Relaxed surfaces of Pt2ZnGa (Fm-3m)

Miller indices refer to the conventional cell with roughly a = 6.1 Å. A slab's termination, or an adsorbate's site, needn't be the most stable one. Unless it was free, the lattice is the bulk crystal's, which may come from another functional.

A (110) slab (14 Ga, 28 Pt and 14 Zn atoms), relaxed in r2SCAN+rVV10:
56
Lattice="4.3222 0 0 0 12.2249 0 0 0 27.1865" pbc="T T F"
Zn 0.648 0 6.93
Zn 0.648 6.112 6.93
Ga 0.648 3.056 6.963
Ga 0.648 9.168 6.963
Pt 2.809 1.562 7.215
Pt 2.809 4.549 7.215
Pt 2.809 7.675 7.215
Pt 2.809 10.662 7.215
Ga 2.714 0 9.206
Ga 2.714 6.112 9.206
Pt 0.563 1.524 9.31
Zn 2.715 3.056 9.273
Pt 0.563 4.588 9.31
Pt 0.563 7.636 9.31
Zn 2.715 9.168 9.273
Pt 0.563 10.7 9.31
Zn 0.362 0 11.424
Pt 2.537 1.52 11.386
Ga 0.364 3.056 11.42
Pt 2.537 4.591 11.386
Zn 0.362 6.112 11.424
Pt 2.537 7.633 11.386
Ga 0.364 9.168 11.42
Pt 2.537 10.704 11.386
Ga 2.168 0 13.568
Pt 0.007 1.527 13.568
Zn 2.168 3.056 13.568
Pt 0.007 4.584 13.568
Ga 2.168 6.112 13.568
Pt 0.007 7.64 13.568
Zn 2.168 9.168 13.568
Pt 0.007 10.697 13.568
Zn 3.973 0 15.711
Pt 1.798 1.52 15.75
Ga 3.972 3.056 15.716
Pt 1.798 4.591 15.75
Zn 3.973 6.112 15.711
Pt 1.798 7.633 15.75
Ga 3.972 9.168 15.716
Pt 1.798 10.704 15.75
Pt 3.773 1.524 17.826
Pt 3.773 4.588 17.826
Pt 3.773 7.636 17.826
Pt 3.773 10.7 17.826
Ga 1.621 0 17.929
Zn 1.62 3.056 17.862
Ga 1.621 6.112 17.929
Zn 1.62 9.168 17.862
Pt 1.526 1.562 19.921
Pt 1.526 4.549 19.921
Pt 1.526 7.675 19.921
Pt 1.526 10.662 19.921
Zn 3.687 0 20.206
Ga 3.687 3.056 20.173
Zn 3.687 6.112 20.206
Ga 3.687 9.168 20.173

A (331) slab (16 Ga, 32 Pt and 16 Zn atoms), relaxed in r2SCAN+rVV10:
64
Lattice="8.6443 0 0 2.1611 9.42 0 0 0 25.4384" pbc="T T F"
Zn 2.605 9.182 7.338
Ga 2.622 6.193 7.655
Pt 4.686 7.697 7.719
Ga 6.925 6.387 7.758
Pt 9.215 7.674 7.771
Zn 2.564 3.418 8.305
Zn 6.949 3.408 8.251
Pt 4.779 4.916 8.33
Pt 9.05 4.909 8.288
Ga 2.74 0.654 8.455
Ga 6.83 0.532 8.901
Pt 0.476 1.864 8.874
Pt 4.745 2.068 8.924
Pt 6.877 8.521 9.442
Pt 2.469 8.357 9.798
Zn 4.661 6.951 10.037
Zn 8.917 6.876 10.081
Pt 6.777 5.431 10.335
Pt 2.471 5.453 10.319
Ga 4.551 3.929 10.646
Ga 8.923 3.954 10.568
Pt 6.797 2.473 10.834
Pt 2.335 2.492 11.068
Zn 4.426 0.973 11.243
Zn 8.852 0.972 11.308
Pt 8.789 9.005 11.61
Pt 4.43 8.913 11.742
Ga 6.601 7.512 11.918
Ga 2.214 7.375 12.158
Pt 4.388 5.951 12.391
Pt 8.626 5.954 12.477
Zn 6.481 4.389 12.695
Zn 2.164 4.535 12.744
Pt 4.256 2.974 13.047
Pt 8.662 2.97 12.961
Ga 6.43 1.549 13.281
Ga 2.044 1.413 13.52
Pt 4.214 0.011 13.696
Pt 10.661 9.339 13.829
Zn 8.437 7.952 14.13
Zn 4.218 7.951 14.195
Pt 6.31 6.432 14.37
Pt 1.847 6.451 14.605
Ga 4.094 4.995 14.792
Ga 8.366 4.97 14.87
Pt 1.867 3.493 15.103
Pt 6.174 3.471 15.119
Zn 3.983 1.973 15.401
Zn 8.372 2.048 15.357
Pt 6.176 0.567 15.641
Pt 1.767 0.403 15.997
Pt 3.9 6.856 16.514
Ga 10.459 8.392 16.538
Pt 8.168 7.061 16.564
Ga 5.905 8.271 16.983
Pt 3.865 4.008 17.108
Zn 6.08 5.507 17.133
Pt 8.238 4.015 17.15
Zn 1.695 5.516 17.188
Pt 3.959 1.227 17.719
Pt 8.073 1.251 17.667
Ga 1.72 2.537 17.681
Ga 6.022 2.732 17.784
Zn 8.201 9.162 18.101

A (221) slab (11 Ga, 22 Pt and 11 Zn atoms), relaxed in r2SCAN+rVV10 with the first 18 atoms held:
44
Lattice="4.3222 0 0 0 12.9665 0 0 0 25.4262" pbc="T T F"
Ga 2.161 0.72 10.676
Zn 0 7.204 10.676
Pt 2.161 5.763 11.185
Pt 0 12.246 11.185
Ga 0 4.322 11.694
Zn 2.161 10.805 11.694
Pt 2.161 2.881 12.204
Pt 0 9.365 12.204
Zn 0 1.441 12.713
Ga 2.161 7.924 12.713
Pt 2.161 0 13.222
Pt 0 6.483 13.222
Zn 2.161 5.043 13.732
Ga 0 11.526 13.732
Pt 0 3.602 14.241
Pt 2.161 10.085 14.241
Ga 2.161 2.161 14.751
Zn 0 8.644 14.751
Pt 2.161 4.081 7.449
Ga 0 2.791 7.558
Zn 2.161 9.302 7.762
Ga 2.161 6.463 8.247
Pt 2.161 1.378 8.277
Pt 0 7.936 8.304
Zn 0 12.906 8.372
Pt 0 5.115 9.129
Pt 2.161 11.546 9.173
Ga 0 10.197 9.378
Zn 2.161 3.587 9.788
Pt 0 2.167 10.239
Pt 2.161 8.665 10.294
Pt 2.161 7.183 15.132
Pt 0 0.715 15.187
Zn 2.161 12.261 15.638
Ga 0 5.651 16.048
Pt 2.161 4.302 16.253
Pt 0 10.733 16.297
Pt 2.161 1.504 17.149
Zn 0 2.942 17.055
Pt 0 7.912 17.122
Ga 2.161 9.385 17.179
Zn 2.161 6.546 17.664
Ga 0 0.09 17.868
Pt 2.161 11.767 17.977
